Relaxed structures: R-3 Ba2BiSbO6(01-12) on P4mm PbTiO3(210)

2 cells of Ba2BiSbO6(01-12) on 2 of PbTiO3(210), with [20-2-1] along [001]; the film is strained by +2.0% and −3.3% in the plane and +0.7% along its normal. The learned potential PET-MAD placed the film on the substrate, for up to three pairs of terminations. DFT then relaxed up to 6 Å on each side of the interface, with the rest of the substrate held and the rest of the film rigid, and the same atoms of each slab alone.

The interface (20 Ba, 10 Bi, 126 O, 22 Pb, 10 Sb and 22 Ti atoms), relaxed in r2SCAN+rVV10:
210
Lattice="8.2659 0 0 0 8.7102 0 0 0 56" pbc="T T F"
O 2.487 1.316 7.499
O 6.62 1.316 7.499
Pb 0.225 5.2 7.906
Pb 4.358 5.2 7.906
O 0.367 2.899 8.545
O 4.5 2.899 8.545
O 2.536 7.063 8.509
O 6.669 7.063 8.509
Pb 3.989 0.124 8.693
Pb 8.121 0.124 8.693
Ti 2.187 2.605 8.664
Ti 6.32 2.605 8.664
O 2.481 4.507 9.011
O 6.614 4.507 9.011
O 0.429 6.029 10.083
O 4.562 6.029 10.083
Ti 2.269 6.264 10.12
Ti 6.402 6.264 10.12
O 2.516 1.748 10.248
O 6.649 1.748 10.248
Pb 0.052 3.524 11.232
Pb 4.185 3.524 11.232
O 2.512 7.815 11.153
O 6.644 7.815 11.153
O 2.556 5.167 11.92
O 6.689 5.167 11.92
Ti 2.203 0.833 11.956
Ti 6.336 0.833 11.956
O 0.447 0.874 12
O 4.58 0.874 12
O 2.542 2.613 12.822
O 6.676 2.613 12.822
Pb 0.016 6.968 12.822
Pb 4.149 6.968 12.822
O 2.542 0 13.693
O 6.676 0 13.693
O 0.443 4.355 13.693
Ti 2.231 4.355 13.693
O 4.576 4.355 13.693
Ti 6.364 4.355 13.693
Pb 0.016 1.742 14.564
Pb 4.149 1.742 14.564
O 2.542 6.097 14.564
O 6.676 6.097 14.564
O 2.542 3.484 15.435
O 6.676 3.484 15.435
O 0.443 7.839 15.435
Ti 2.231 7.839 15.435
O 4.576 7.839 15.435
Ti 6.364 7.839 15.435
O 2.542 0.871 16.306
O 6.676 0.871 16.306
Pb 0.016 5.226 16.306
Pb 4.149 5.226 16.306
O 0.443 2.613 17.177
Ti 2.231 2.613 17.177
O 4.576 2.613 17.177
Ti 6.364 2.613 17.177
O 2.542 6.968 17.177
O 6.676 6.968 17.177
Pb 0.016 0 18.048
Pb 4.149 0 18.048
O 2.542 4.355 18.048
O 6.676 4.355 18.048
O 2.542 1.742 18.919
O 6.676 1.742 18.919
O 0.443 6.097 18.919
Ti 2.231 6.097 18.919
O 4.576 6.097 18.919
Ti 6.364 6.097 18.919
Pb 0.016 3.484 19.79
Pb 4.149 3.484 19.79
O 2.542 7.839 19.79
O 6.676 7.839 19.79
O 0.443 0.871 20.661
Ti 2.231 0.871 20.661
O 4.576 0.871 20.661
Ti 6.364 0.871 20.661
O 2.542 5.226 20.661
O 6.676 5.226 20.661
O 2.538 2.62 21.523
O 6.683 2.619 21.549
Pb 4.145 6.918 21.462
Pb 8.232 6.955 21.596
O 0.393 4.358 22.311
O 2.566 0.029 22.41
O 6.638 0.113 22.414
Ti 2.152 4.329 22.375
O 4.64 4.343 22.468
Ti 6.449 4.39 22.459
Pb 4.352 1.339 23.081
O 2.603 6.113 23.102
Pb 0.002 1.653 23.179
O 6.605 6.109 23.26
O 0.341 7.784 24.084
O 2.324 3.596 24.179
Ti 2.124 7.732 24.247
O 4.654 7.812 24.182
O 6.705 3.515 24.288
Ti 6.524 7.692 24.438
Pb 4.273 5.472 24.579
O 2.202 0.748 25.166
O 6.745 0.876 25.191
Ti 2.586 2.464 25.576
O 2.372 6.607 25.631
Ti 6.166 2.512 25.721
O 4.371 2.73 25.911
O 6.753 6.914 26.003
Pb 0.429 5.45 26.29
O 1.712 3.001 27.013
Ba 0.161 0.434 27.374
O 6.686 2.837 27.423
Ba 4.088 4.907 27.861
O 1.001 6.796 27.947
O 4.351 2.639 29.315
O 3.845 7.003 29.266
O 6.491 0.64 29.417
Bi 2.01 2.646 29.511
Sb 6.272 2.637 29.51
Bi 6.326 7.008 29.596
O 1.755 0.227 29.665
O 6.099 4.67 29.656
O 2.151 4.901 29.735
Sb 1.914 6.944 29.687
O 8.176 2.753 29.77
O 0.042 6.891 30.44
Ba 4.064 0.477 31.509
O 6.123 2.507 31.507
O 2.429 6.944 31.606
Ba 8.233 0.527 31.714
Ba 8.256 4.681 31.711
Ba 4.143 4.807 31.698
O 5.837 7.092 31.703
O 1.92 2.657 31.773
O 3.951 2.903 33.586
O 8.084 7.259 33.586
O 2.299 0.592 33.656
O 6.432 4.947 33.656
Sb 2.031 2.589 33.801
Bi 6.163 2.589 33.801
Bi 2.03 6.944 33.801
Sb 6.164 6.944 33.801
O 5.898 0.233 33.945
O 1.765 4.588 33.945
O 0.11 2.28 34.018
O 4.243 6.635 34.018
O 2.247 2.452 35.792
O 6.38 6.807 35.792
Ba 8.208 0.38 35.944
Ba 4.075 4.736 35.944
Ba 4.087 0.407 35.96
Ba 8.22 4.762 35.96
O 5.913 2.687 36.111
O 1.78 7.042 36.111
O 8.049 2.866 37.887
O 3.916 7.221 37.887
O 6.397 0.555 37.956
O 2.264 4.91 37.956
Bi 1.995 2.551 38.102
Sb 6.128 2.552 38.101
Sb 1.995 6.907 38.101
Bi 6.128 6.906 38.102
O 1.729 0.196 38.245
O 5.862 4.551 38.245
O 4.207 2.242 38.318
O 0.074 6.597 38.318
O 6.344 2.415 40.092
O 2.211 6.77 40.092
Ba 4.039 0.343 40.245
Ba 8.172 4.698 40.245
Ba 8.184 0.369 40.261
Ba 4.051 4.724 40.261
O 1.745 2.65 40.411
O 5.878 7.005 40.411
O 3.88 2.829 42.187
O 8.013 7.184 42.187
O 2.228 0.517 42.257
O 6.361 4.872 42.257
Sb 1.96 2.514 42.402
Bi 6.092 2.514 42.402
Bi 1.959 6.869 42.402
Sb 6.093 6.87 42.402
O 5.827 0.158 42.546
O 1.694 4.513 42.546
O 0.039 2.205 42.619
O 4.172 6.56 42.619
Ba 8.146 0.263 44.482
O 2.215 2.404 44.471
Ba 4.013 4.618 44.482
O 6.348 6.759 44.471
Ba 4.022 0.325 44.598
O 5.771 2.519 44.633
Ba 8.155 4.68 44.598
O 1.638 6.874 44.633
O 8.037 2.448 46.112
O 3.904 6.803 46.112
O 6.213 0.417 46.419
O 2.08 4.772 46.419
O 1.834 0.173 46.538
O 5.967 4.528 46.538
Bi 1.929 2.491 46.616
Sb 6.104 2.487 46.621
Sb 1.971 6.842 46.621
Bi 6.062 6.846 46.616
O 4.126 2.534 46.82
O 8.259 6.889 46.82
Ba 8.114 0.375 48.371
Ba 3.981 4.73 48.371
O 6.486 2.33 48.493
O 2.353 6.686 48.493

The strained slab of R-3 Ba2BiSbO6(01-12) alone (20 Ba, 10 Bi, 60 O and 10 Sb atoms), relaxed in r2SCAN+rVV10:
100
Lattice="8.2659 0 0 0 8.7102 0 0 0 34.56" pbc="T T F"
O 5.759 2.782 6.905
O 1.625 7.137 6.905
Ba 0.014 0.375 7.023
Ba 4.147 4.73 7.023
O 8.126 2.565 8.579
O 3.993 6.921 8.579
O 6.284 0.575 8.842
Bi 2.062 2.613 8.766
Sb 6.151 2.617 8.772
O 2.151 4.931 8.842
Sb 2.018 6.972 8.772
Bi 6.195 6.968 8.766
O 1.915 0.335 8.973
O 6.048 4.69 8.973
O 4.214 2.662 9.269
O 0.081 7.017 9.269
Ba 4.102 0.428 10.782
O 6.464 2.579 10.76
Ba 8.235 4.784 10.782
O 2.331 6.934 10.76
Ba 8.242 0.485 10.905
O 1.794 2.698 10.898
Ba 4.109 4.84 10.905
O 5.927 7.054 10.898
O 2.299 0.594 12.834
O 3.951 2.906 12.764
O 6.432 4.949 12.834
O 8.084 7.261 12.764
Sb 2.031 2.591 12.979
Bi 6.163 2.591 12.979
Bi 2.03 6.946 12.979
Sb 6.164 6.947 12.979
O 5.897 0.235 13.123
O 1.765 4.59 13.123
O 0.11 2.282 13.196
O 4.243 6.637 13.196
O 2.246 2.454 14.97
O 6.379 6.809 14.97
Ba 4.087 0.409 15.138
Ba 8.207 0.383 15.122
Ba 4.075 4.738 15.122
Ba 8.22 4.764 15.138
O 5.913 2.689 15.289
O 1.78 7.045 15.289
O 6.397 0.557 17.135
O 8.049 2.868 17.065
O 2.264 4.912 17.135
O 3.916 7.223 17.065
Bi 1.994 2.554 17.28
Sb 6.128 2.554 17.28
Sb 1.995 6.909 17.28
Bi 6.128 6.909 17.28
O 1.729 0.198 17.424
O 5.862 4.553 17.424
O 4.207 2.244 17.497
O 0.074 6.599 17.497
O 6.344 2.417 19.271
O 2.211 6.772 19.271
Ba 4.039 0.345 19.423
Ba 8.184 0.371 19.439
Ba 4.051 4.726 19.439
Ba 8.172 4.7 19.423
O 1.745 2.652 19.59
O 5.878 7.007 19.59
O 2.228 0.519 21.435
O 3.88 2.831 21.366
O 6.361 4.875 21.435
O 8.013 7.186 21.366
Sb 1.96 2.517 21.581
Bi 6.092 2.516 21.581
Bi 1.959 6.871 21.581
Sb 6.093 6.872 21.581
O 5.826 0.16 21.724
O 1.694 4.516 21.724
O 0.039 2.207 21.797
O 4.171 6.562 21.797
O 2.215 2.406 23.65
O 6.348 6.761 23.65
Ba 8.146 0.265 23.66
Ba 4.013 4.62 23.66
Ba 4.022 0.327 23.777
O 5.771 2.521 23.812
Ba 8.155 4.682 23.777
O 1.638 6.877 23.812
O 8.037 2.45 25.29
O 3.904 6.805 25.29
O 6.213 0.419 25.597
O 2.08 4.774 25.597
O 1.834 0.175 25.717
O 5.967 4.53 25.717
Bi 1.929 2.493 25.794
Sb 6.103 2.489 25.799
Sb 1.97 6.845 25.799
Bi 6.062 6.848 25.794
O 4.126 2.536 25.998
O 8.259 6.891 25.998
Ba 8.114 0.377 27.549
Ba 3.981 4.732 27.549
O 6.485 2.333 27.672
O 2.353 6.688 27.672

The interface (20 Ba, 10 Bi, 126 O, 22 Pb, 10 Sb and 22 Ti atoms), relaxed in r2SCAN+rVV10:
210
Lattice="8.2659 0 0 0 8.7102 0 0 0 56" pbc="T T F"
O 2.487 1.316 7.499
O 6.62 1.316 7.499
Pb 0.225 5.2 7.906
Pb 4.358 5.2 7.906
O 0.367 2.899 8.545
O 4.5 2.899 8.545
O 2.536 7.063 8.509
O 6.669 7.063 8.509
Pb 3.989 0.124 8.693
Pb 8.121 0.124 8.693
Ti 2.187 2.605 8.664
Ti 6.32 2.605 8.664
O 2.481 4.507 9.011
O 6.614 4.507 9.011
O 0.429 6.029 10.083
O 4.562 6.029 10.083
Ti 2.269 6.264 10.12
Ti 6.402 6.264 10.12
O 2.516 1.748 10.248
O 6.649 1.748 10.248
Pb 0.052 3.524 11.232
Pb 4.185 3.524 11.232
O 2.512 7.815 11.153
O 6.644 7.815 11.153
O 2.556 5.167 11.92
O 6.689 5.167 11.92
Ti 2.203 0.833 11.956
Ti 6.336 0.833 11.956
O 0.447 0.874 12
O 4.58 0.874 12
O 2.542 2.613 12.822
O 6.676 2.613 12.822
Pb 0.016 6.968 12.822
Pb 4.149 6.968 12.822
O 2.542 0 13.693
O 6.676 0 13.693
O 0.443 4.355 13.693
Ti 2.231 4.355 13.693
O 4.576 4.355 13.693
Ti 6.364 4.355 13.693
Pb 0.016 1.742 14.563
Pb 4.149 1.742 14.563
O 2.542 6.097 14.563
O 6.676 6.097 14.563
O 2.542 3.484 15.434
O 6.676 3.484 15.434
O 0.443 7.839 15.434
Ti 2.231 7.839 15.434
O 4.576 7.839 15.434
Ti 6.364 7.839 15.434
O 2.542 0.871 16.306
O 6.676 0.871 16.306
Pb 0.016 5.226 16.306
Pb 4.149 5.226 16.306
O 0.443 2.613 17.177
Ti 2.231 2.613 17.177
O 4.576 2.613 17.177
Ti 6.364 2.613 17.177
O 2.542 6.968 17.177
O 6.676 6.968 17.177
Pb 0.016 0 18.048
Pb 4.149 0 18.048
O 2.542 4.355 18.048
O 6.676 4.355 18.048
O 2.542 1.742 18.919
O 6.676 1.742 18.919
O 0.443 6.097 18.919
Ti 2.231 6.097 18.919
O 4.576 6.097 18.919
Ti 6.364 6.097 18.919
Pb 0.016 3.484 19.79
Pb 4.149 3.484 19.79
O 2.542 7.839 19.79
O 6.676 7.839 19.79
O 0.443 0.871 20.661
Ti 2.231 0.871 20.661
O 4.576 0.871 20.661
Ti 6.364 0.871 20.661
O 2.542 5.226 20.661
O 6.676 5.226 20.661
O 2.541 2.619 21.523
Pb 4.145 6.919 21.46
O 6.681 2.619 21.552
Pb 8.235 6.956 21.592
O 0.391 4.357 22.313
O 2.565 0.031 22.411
O 6.636 0.112 22.414
Ti 2.151 4.329 22.375
O 4.64 4.346 22.466
Ti 6.451 4.39 22.457
Pb 4.346 1.347 23.077
O 2.602 6.112 23.097
Pb 0.001 1.647 23.181
O 6.604 6.111 23.259
O 0.34 7.793 24.072
O 2.329 3.587 24.175
Ti 2.123 7.728 24.247
O 4.649 7.809 24.181
O 6.695 3.526 24.292
Ti 6.519 7.696 24.427
Pb 4.275 5.465 24.572
O 2.195 0.742 25.176
O 6.731 0.882 25.177
Ti 2.58 2.46 25.58
O 2.361 6.589 25.621
Ti 6.154 2.515 25.718
O 4.361 2.735 25.934
O 6.768 6.935 26.001
Pb 0.409 5.455 26.311
O 1.698 3.003 27.008
Ba 0.132 0.436 27.368
O 6.695 2.803 27.419
Ba 4.011 4.948 27.851
O 1.051 6.807 27.94
O 3.866 7.008 29.289
O 4.358 2.753 29.358
O 6.404 0.708 29.529
Bi 2.023 2.634 29.514
Sb 6.284 2.706 29.503
O 6.166 4.744 29.529
O 1.788 0.295 29.561
Bi 6.328 7.021 29.584
Sb 1.927 7.003 29.693
O 8.191 2.735 29.755
O 2.11 4.972 29.829
O 0.053 6.984 30.424
Ba 4.165 0.51 31.526
O 6.156 2.74 31.511
O 2.43 7.163 31.607
Ba 0 0.569 31.703
Ba 8.264 4.728 31.702
Ba 4.132 4.823 31.672
O 5.852 6.991 31.7
O 1.929 2.578 31.772
O 3.962 2.378 33.584
O 8.095 6.733 33.584
O 6.443 0.334 33.654
O 2.31 4.689 33.654
Sb 2.042 2.692 33.799
Bi 6.174 2.693 33.799
Bi 2.041 7.048 33.799
Sb 6.175 7.047 33.799
O 1.776 0.693 33.943
O 5.909 5.048 33.943
O 0.121 3.002 34.016
O 4.254 7.357 34.016
O 2.257 2.829 35.79
O 6.39 7.185 35.79
Ba 4.086 0.546 35.942
Ba 8.219 4.901 35.942
Ba 8.231 0.52 35.958
Ba 4.098 4.875 35.958
O 5.924 2.594 36.109
O 1.791 6.949 36.109
O 8.06 2.416 37.885
O 3.927 6.771 37.885
O 2.275 0.372 37.954
O 6.408 4.727 37.954
Bi 2.006 2.73 38.1
Sb 6.139 2.73 38.1
Sb 2.006 7.085 38.1
Bi 6.138 7.085 38.1
O 5.873 0.731 38.243
O 1.74 5.086 38.243
O 4.218 3.039 38.317
O 0.085 7.394 38.317
O 6.355 2.867 40.091
O 2.222 7.222 40.091
Ba 8.183 0.583 40.243
Ba 4.05 4.939 40.243
Ba 4.062 0.557 40.259
Ba 8.195 4.912 40.259
O 1.756 2.632 40.41
O 5.889 6.987 40.41
O 3.891 2.453 42.185
O 8.024 6.808 42.185
O 6.372 0.409 42.255
O 2.239 4.764 42.255
Sb 1.971 2.767 42.4
Bi 6.103 2.768 42.4
Bi 1.97 7.123 42.4
Sb 6.104 7.122 42.4
O 1.704 0.768 42.544
O 5.838 5.123 42.544
O 0.05 3.077 42.617
O 4.183 7.432 42.617
Ba 8.148 0.601 44.494
O 2.219 2.855 44.468
Ba 4.015 4.956 44.494
O 6.351 7.21 44.468
Ba 3.994 0.653 44.587
O 5.763 2.741 44.632
Ba 8.127 5.009 44.587
O 1.63 7.096 44.632
O 8.034 2.726 46.123
O 3.901 7.081 46.123
O 1.9 0.502 46.447
O 6.033 4.857 46.447
O 6.158 0.746 46.503
O 2.025 5.101 46.503
Bi 1.934 2.845 46.615
Sb 6.096 2.826 46.618
Sb 1.963 7.181 46.618
Bi 6.067 7.2 46.615
O 4.124 2.954 46.816
O 8.257 7.309 46.816
Ba 8.122 0.774 48.363
Ba 3.989 5.129 48.363
O 6.482 2.722 48.495
O 2.349 7.077 48.495

The strained slab of R-3 Ba2BiSbO6(01-12) alone (20 Ba, 10 Bi, 60 O and 10 Sb atoms), relaxed in r2SCAN+rVV10:
100
Lattice="8.2659 0 0 0 8.7102 0 0 0 34.56" pbc="T T F"
O 5.779 2.746 6.902
O 1.648 7.103 6.901
Ba 0.01 0.338 7.027
Ba 4.143 4.692 7.027
O 8.148 2.497 8.577
O 4.014 6.852 8.576
Bi 2.076 2.604 8.765
Sb 6.176 2.632 8.771
Sb 2.043 6.987 8.771
Bi 6.209 6.959 8.765
O 1.984 0.36 8.886
O 6.241 0.6 8.927
O 6.117 4.715 8.886
O 2.108 4.955 8.927
O 4.236 2.733 9.261
O 0.102 7.088 9.261
Ba 4.147 0.45 10.793
O 6.494 2.718 10.757
Ba 0.014 4.805 10.793
O 2.361 7.073 10.757
Ba 8.259 0.497 10.889
O 1.81 2.609 10.898
Ba 4.126 4.852 10.889
O 5.942 6.964 10.898
O 6.44 0.333 12.834
O 3.959 2.377 12.764
O 2.308 4.688 12.834
O 8.092 6.732 12.764
Sb 2.039 2.691 12.979
Bi 6.171 2.691 12.979
Bi 2.038 7.046 12.979
Sb 6.172 7.046 12.979
O 1.773 0.692 13.123
O 5.906 5.047 13.123
O 0.118 3.001 13.196
O 4.251 7.356 13.196
O 2.255 2.828 14.97
O 6.388 7.183 14.97
Ba 4.083 0.545 15.122
Ba 8.228 0.518 15.138
Ba 4.095 4.874 15.138
Ba 8.216 4.9 15.122
O 5.922 2.593 15.289
O 1.789 6.948 15.289
O 2.272 0.37 17.134
O 8.057 2.414 17.065
O 6.405 4.726 17.134
O 3.924 6.769 17.065
Bi 2.003 2.729 17.28
Sb 6.137 2.728 17.28
Sb 2.004 7.083 17.28
Bi 6.136 7.084 17.28
O 5.87 0.729 17.424
O 1.737 5.084 17.424
O 4.215 3.038 17.497
O 0.083 7.393 17.497
O 6.352 2.865 19.271
O 2.219 7.221 19.271
Ba 4.06 0.556 19.439
Ba 8.18 0.582 19.423
Ba 4.047 4.937 19.423
Ba 8.193 4.911 19.439
O 1.753 2.63 19.59
O 5.886 6.985 19.59
O 6.369 0.408 21.435
O 3.888 2.452 21.365
O 2.236 4.763 21.435
O 8.021 6.807 21.365
Sb 1.968 2.766 21.58
Bi 6.1 2.766 21.58
Bi 1.967 7.121 21.58
Sb 6.101 7.121 21.58
O 1.702 0.767 21.724
O 5.835 5.122 21.724
O 0.047 3.075 21.797
O 4.18 7.431 21.797
O 2.216 2.853 23.648
O 6.349 7.208 23.648
Ba 8.146 0.6 23.674
Ba 4.013 4.955 23.674
Ba 3.991 0.652 23.768
O 5.761 2.74 23.812
Ba 8.124 5.007 23.768
O 1.627 7.095 23.812
O 8.032 2.724 25.303
O 3.899 7.079 25.303
O 1.897 0.5 25.627
O 6.03 4.855 25.627
O 6.155 0.745 25.683
O 2.023 5.1 25.683
Bi 1.931 2.843 25.795
Sb 6.093 2.824 25.799
Sb 1.96 7.179 25.799
Bi 6.064 7.198 25.795
O 4.121 2.952 25.996
O 8.254 7.307 25.996
Ba 8.119 0.773 27.543
Ba 3.986 5.128 27.543
O 6.479 2.721 27.675
O 2.346 7.076 27.675

The interface (20 Ba, 10 Bi, 126 O, 22 Pb, 10 Sb and 22 Ti atoms), relaxed in r2SCAN+rVV10:
210
Lattice="8.2659 0 0 0 8.7102 0 0 0 56" pbc="T T F"
O 0.549 2.516 7.37
O 4.681 2.516 7.37
Ti 2.258 2.722 7.827
Ti 6.391 2.722 7.827
O 2.388 7.176 7.763
O 6.521 7.176 7.763
Pb 0.102 8.415 8.414
Pb 4.235 8.415 8.414
O 2.443 4.346 8.501
O 6.576 4.346 8.501
O 2.506 1.66 9.248
O 6.639 1.66 9.248
Ti 2.212 6.16 9.206
Ti 6.345 6.16 9.206
O 0.398 6.185 9.406
O 4.53 6.185 9.406
O 2.563 7.834 10.301
O 6.696 7.834 10.301
Pb 0.036 3.622 10.358
Pb 4.169 3.622 10.358
Ti 2.231 0.823 11.104
Ti 6.364 0.823 11.104
O 0.466 0.871 11.063
O 4.599 0.871 11.063
O 2.557 5.187 11.122
O 6.69 5.187 11.122
O 2.568 2.607 11.939
O 6.701 2.607 11.939
Pb 0.001 6.95 11.931
Pb 4.134 6.95 11.931
O 2.542 0 12.842
O 6.676 0 12.842
O 0.443 4.355 12.842
Ti 2.231 4.355 12.842
O 4.576 4.355 12.842
Ti 6.364 4.355 12.842
Pb 0.016 1.742 13.713
Pb 4.149 1.742 13.713
O 2.542 6.097 13.713
O 6.676 6.097 13.713
O 2.542 3.484 14.584
O 6.676 3.484 14.584
O 0.443 7.839 14.584
Ti 2.231 7.839 14.584
O 4.576 7.839 14.584
Ti 6.364 7.839 14.584
O 2.542 0.871 15.455
O 6.676 0.871 15.455
Pb 0.016 5.226 15.455
Pb 4.149 5.226 15.455
O 0.443 2.613 16.326
Ti 2.231 2.613 16.326
O 4.576 2.613 16.326
Ti 6.364 2.613 16.326
O 2.542 6.968 16.326
O 6.676 6.968 16.326
Pb 0.016 0 17.197
Pb 4.149 0 17.197
O 2.542 4.355 17.197
O 6.676 4.355 17.197
O 2.542 1.742 18.068
O 6.676 1.742 18.068
O 0.443 6.097 18.068
Ti 2.231 6.097 18.068
O 4.576 6.097 18.068
Ti 6.364 6.097 18.068
Pb 0.016 3.484 18.939
Pb 4.149 3.484 18.939
O 2.542 7.839 18.939
O 6.676 7.839 18.939
O 0.443 0.871 19.81
Ti 2.231 0.871 19.81
O 4.576 0.871 19.81
Ti 6.364 0.871 19.81
O 2.542 5.226 19.81
O 6.676 5.226 19.81
O 2.534 2.617 20.645
O 6.685 2.615 20.649
Pb 4.166 6.915 20.722
Pb 8.221 6.958 20.729
O 0.419 4.341 21.473
Ti 2.173 4.355 21.493
O 4.587 4.357 21.518
O 2.512 0.05 21.623
O 6.691 0.077 21.586
Ti 6.354 4.395 21.566
Pb 4.258 1.58 22.235
Pb 8.258 1.694 22.298
O 2.538 6.083 22.389
O 6.601 6.118 22.378
O 6.607 3.372 23.236
O 2.456 3.478 23.223
Ti 2.234 7.672 23.34
O 4.599 7.916 23.301
Ti 6.394 7.652 23.484
O 0.412 7.8 23.466
O 6.793 0.772 24.434
Pb 4.074 5.229 24.42
O 2.358 0.701 24.529
O 4.387 2.212 24.83
Ti 6.174 2.567 24.803
Ti 2.356 2.668 24.809
O 2.646 6.907 24.992
O 6.499 6.843 25.123
O 0.582 2.436 25.41
Pb 8.207 5.011 25.519
Pb 0.339 0.067 25.626
Pb 4.089 8.701 25.844
O 6.33 3.847 26.007
O 2.75 3.981 25.977
O 3.086 0.635 27.801
O 8.067 5.072 27.817
Ba 6.005 6.731 27.819
Ba 1.601 2.791 27.998
O 5.685 0.342 29.257
Sb 3.749 0.517 29.665
Bi 7.939 0.484 29.696
Bi 3.79 4.878 29.653
O 3.738 2.561 29.808
Sb 7.978 4.935 29.774
O 7.906 6.992 29.806
O 3.786 7.19 29.798
O 7.952 2.939 29.92
O 1.658 4.795 29.891
O 6.019 5.026 29.914
O 1.829 0.59 30.253
O 4.16 0.566 31.65
Ba 5.867 2.732 31.7
O 8.05 5.072 31.744
Ba 1.784 7.052 31.748
O 7.64 0.503 31.818
Ba 1.763 2.735 31.827
O 3.684 4.848 31.822
Ba 5.852 7.07 31.784
O 1.583 0.267 33.698
O 5.716 4.622 33.698
O 8.197 2.579 33.768
O 4.064 6.934 33.768
Bi 3.795 0.582 33.913
Sb 7.929 0.581 33.913
Sb 3.796 4.936 33.913
Bi 7.928 4.937 33.913
O 6.008 0.891 34.13
O 3.53 2.938 34.057
O 1.875 5.246 34.13
O 7.663 7.293 34.057
O 8.145 0.719 35.904
O 4.012 5.074 35.904
Ba 1.719 2.764 36.072
Ba 5.84 2.79 36.056
Ba 1.707 7.145 36.056
Ba 5.852 7.119 36.072
O 3.546 0.483 36.223
O 7.678 4.839 36.223
O 5.681 0.305 37.999
O 1.548 4.66 37.999
O 4.029 2.616 38.068
O 8.162 6.971 38.068
Sb 3.76 0.619 38.214
Bi 7.893 0.62 38.214
Bi 3.76 4.975 38.214
Sb 7.894 4.974 38.214
O 1.839 0.929 38.431
O 7.627 2.975 38.357
O 5.972 5.284 38.431
O 3.494 7.33 38.357
O 3.976 0.756 40.205
O 8.109 5.111 40.205
Ba 1.671 2.828 40.357
Ba 5.817 2.802 40.373
Ba 1.684 7.157 40.373
Ba 5.804 7.183 40.357
O 7.643 0.521 40.524
O 3.51 4.876 40.524
O 1.512 0.342 42.299
O 5.645 4.697 42.299
O 8.126 2.654 42.369
O 3.993 7.009 42.369
Bi 3.724 0.657 42.514
Sb 7.858 0.656 42.514
Sb 3.725 5.011 42.514
Bi 7.857 5.012 42.514
O 5.937 0.966 42.731
O 3.459 3.013 42.658
O 1.804 5.321 42.731
O 7.592 7.368 42.658
O 8.106 0.744 44.582
Ba 1.637 2.846 44.608
O 3.973 5.099 44.582
Ba 5.769 7.201 44.608
O 3.384 0.63 44.746
Ba 5.748 2.898 44.701
O 7.517 4.985 44.746
Ba 1.615 7.253 44.701
O 5.656 0.615 46.237
O 1.523 4.97 46.237
O 3.654 2.746 46.561
O 7.912 2.991 46.617
O 7.787 7.101 46.561
O 3.78 7.346 46.617
Sb 3.717 0.715 46.732
Bi 7.821 0.734 46.729
Bi 3.688 5.089 46.729
Sb 7.85 5.07 46.732
O 1.745 0.843 46.93
O 5.878 5.198 46.93
Ba 1.61 3.019 48.477
Ba 5.743 7.374 48.477
O 4.103 0.611 48.609
O 8.236 4.966 48.609
